Relaxed crystal structures

Na2VCl6 (R-3), relaxed in r2SCAN+rVV10:
{"group": "R-3", "cell": {"a": 6.626, "c": 16.483}, "sites": [["Na", "6c", 0, 0, 0.3076], ["V", "3a", 0, 0, 0], ["Cl", "18f", 0.042, 0.3038, 0.0816]]}

Li2VF6 (R-3), relaxed in r2SCAN+rVV10:
{"group": "R-3", "cell": {"a": 5.111, "c": 13.036}, "sites": [["Li", "6c", 0, 0, 0.3338], ["V", "3a", 0, 0, 0], ["F", "18f", 0.001, 0.3094, 0.0738]]}

Li2VCl6 (R-3), relaxed in r2SCAN+rVV10:
{"group": "R-3", "cell": {"a": 6.119, "c": 17.047}, "sites": [["Li", "6c", 0, 0, 0.3321], ["V", "3a", 0, 0, 0], ["Cl", "18f", 0.0029, 0.3102, 0.0787]]}

Li2VF6 (P42/mnm), relaxed in r2SCAN+rVV10:
{"group": "P4_2/mnm", "cell": {"a": 4.538, "c": 8.861}, "sites": [["Li", "4e", 0, 0, 0.3322], ["V", "2a", 0, 0, 0], ["F", "4f", 0.2822, 0.2822, 0], ["F", "8j", 0.3042, 0.3042, 0.3445]]}

Li2VF6 (R-3), relaxed in r2SCAN+rVV10:
{"group": "R-3", "cell": {"a": 4.975, "c": 26.521}, "sites": [["Li", "6c", 0, 0, 0.2394], ["Li", "6c", 0, 0, 0.3436], ["V", "6c", 0, 0, 0.0841], ["F", "18f", 0.3286, 0.0236, 0.0424], ["F", "18f", 0.3047, 0.3025, 0.12]]}

Na2VCl6 (P-3), relaxed in r2SCAN+rVV10:
{"group": "P-3", "cell": {"a": 6.594, "c": 5.779}, "sites": [["Na", "2d", "1/3", "2/3", 0.9418], ["V", "1a", 0, 0, 0], ["Cl", "6g", 0.0354, 0.3024, 0.2339]]}

Li2VF6 (R-3), relaxed in r2SCAN+rVV10:
{"group": "R-3", "cell": {"a": 4.916, "c": 39.653}, "sites": [["Li", "6c", 0, 0, 0.2155], ["Li", "6c", 0, 0, 0.2832], ["Li", "6c", 0, 0, 0.3911], ["V", "3a", 0, 0, 0], ["V", "6c", 0, 0, 0.1112], ["F", "18f", 0.6876, 0.992, 0.0269], ["F", "18f", 0.3299, 0.0211, 0.0831], ["F", "18f", 0.3062, 0.3056, 0.1354]]}

Li2VF6 (P-1), relaxed in r2SCAN+rVV10:
{"group": "P-1", "cell": {"a": 4.862, "b": 4.893, "c": 17.566, "alpha": 84.61, "beta": 87.49, "gamma": 60.59}, "sites": [["Li", "2i", 0.1601, 0.0247, 0.3939], ["Li", "2i", 0.16, 0.0887, 0.2391], ["Li", "2i", 0.1673, 0.1629, 0.9992], ["Li", "2i", 0.1758, 0.2429, 0.7454], ["V", "2i", 0.4929, 0.3778, 0.3768], ["V", "2i", 0.4961, 0.4604, 0.124], ["F", "2i", 0.1789, 0.735, 0.3137], ["F", "2i", 0.1809, 0.6226, 0.6876], ["F", "2i", 0.1848, 0.4491, 0.1848], ["F", "2i", 0.1852, 0.7946, 0.0624], ["F", "2i", 0.1879, 0.3531, 0.4297], ["F", "2i", 0.193, 0.5245, 0.9363], ["F", "2i", 0.1951, 0.8754, 0.8148], ["F", "2i", 0.2024, 0.9435, 0.5645], ["F", "2i", 0.4735, 0.0904, 0.3126], ["F", "2i", 0.4854, 0.3399, 0.5707], ["F", "2i", 0.4955, 0.1718, 0.0628], ["F", "2i", 0.4987, 0.7474, 0.1853]]}

Li2VF6 (Pnma), relaxed in r2SCAN+rVV10:
{"group": "Pbnm", "cell": {"a": 4.663, "b": 9.23, "c": 8.885}, "sites": [["V", "4c", 0.074, 0.1314, 0.25], ["Li", "8d", 0.0794, 0.137, 0.5798], ["F", "4c", 0.7874, 0.998, 0.25], ["F", "4c", 0.3767, 0.2539, 0.25], ["F", "8d", 0.2275, 0.0212, 0.4056], ["F", "8d", 0.8988, 0.2363, 0.4047]]}

Li2VF6 (P2/m), relaxed in r2SCAN:
{"group": "P2/m", "cell": {"a": 4.671, "b": 8.904, "c": 9.552, "beta": 96.63}, "sites": [["V", "1a", 0, 0, 0], ["V", "2n", 0.9519, 0.5, 0.2629], ["V", "1g", 0.5, 0, 0.5], ["Li", "2i", 0, 0.3263, 0], ["Li", "4o", 0.9321, 0.1664, 0.2671], ["Li", "2l", 0.5, 0.3323, 0.5], ["F", "2m", 0.7665, 0, 0.1462], ["F", "4o", 0.2006, 0.1499, 0.1009], ["F", "2n", 0.1877, 0.5, 0.1244], ["F", "2n", 0.6851, 0.5, 0.386], ["F", "4o", 0.7641, 0.3435, 0.1588], ["F", "4o", 0.1581, 0.3458, 0.3608], ["F", "2m", 0.1867, 0, 0.3695], ["F", "4o", 0.6635, 0.1548, 0.404]]}

Li2VF6 (P2/m), relaxed in r2SCAN+rVV10:
{"group": "P2/m", "cell": {"a": 4.626, "b": 8.842, "c": 9.434, "beta": 99.58}, "sites": [["V", "1a", 0, 0, 0], ["V", "2n", 0.927, 0.5, 0.2606], ["V", "1g", 0.5, 0, 0.5], ["Li", "2i", 0, 0.3277, 0], ["Li", "4o", 0.9078, 0.1664, 0.2637], ["Li", "2l", 0.5, 0.3324, 0.5], ["F", "2m", 0.7464, 0, 0.1346], ["F", "4o", 0.1942, 0.1511, 0.1113], ["F", "2n", 0.1774, 0.5, 0.1304], ["F", "2n", 0.6605, 0.5, 0.3808], ["F", "4o", 0.7404, 0.3438, 0.1481], ["F", "4o", 0.1349, 0.3443, 0.365], ["F", "2m", 0.1606, 0, 0.3734], ["F", "4o", 0.6425, 0.1556, 0.3973]]}

Li2VF6 (C2/m), relaxed in r2SCAN:
{"group": "C2/m", "cell": {"a": 14.02, "b": 8.946, "c": 4.633, "beta": 93.63}, "sites": [["V", "2a", 0, 0, 0], ["V", "4i", 0.3389, 0, 0.4714], ["Li", "4g", 0, 0.3331, 0], ["Li", "8j", 0.3432, 0.3287, 0.4677], ["F", "4i", 0.2425, 0, 0.7134], ["F", "4i", 0.4262, 0, 0.1996], ["F", "8j", 0.2715, 0.1555, 0.2842], ["F", "8j", 0.4039, 0.1538, 0.6753], ["F", "4i", 0.9093, 0, 0.7031], ["F", "8j", 0.9359, 0.1538, 0.179]]}

Li2VF6 (C2/m), relaxed in r2SCAN+rVV10:
{"group": "C2/m", "cell": {"a": 13.879, "b": 8.888, "c": 4.601, "beta": 94.89}, "sites": [["V", "2a", 0, 0, 0], ["V", "4i", 0.3384, 0, 0.4608], ["Li", "4g", 0, 0.3329, 0], ["Li", "8j", 0.3423, 0.3292, 0.4568], ["F", "4i", 0.2454, 0, 0.7149], ["F", "4i", 0.4236, 0, 0.1846], ["F", "8j", 0.2675, 0.156, 0.2769], ["F", "8j", 0.4063, 0.1549, 0.6629], ["F", "4i", 0.9112, 0, 0.688], ["F", "8j", 0.9331, 0.1547, 0.1681]]}
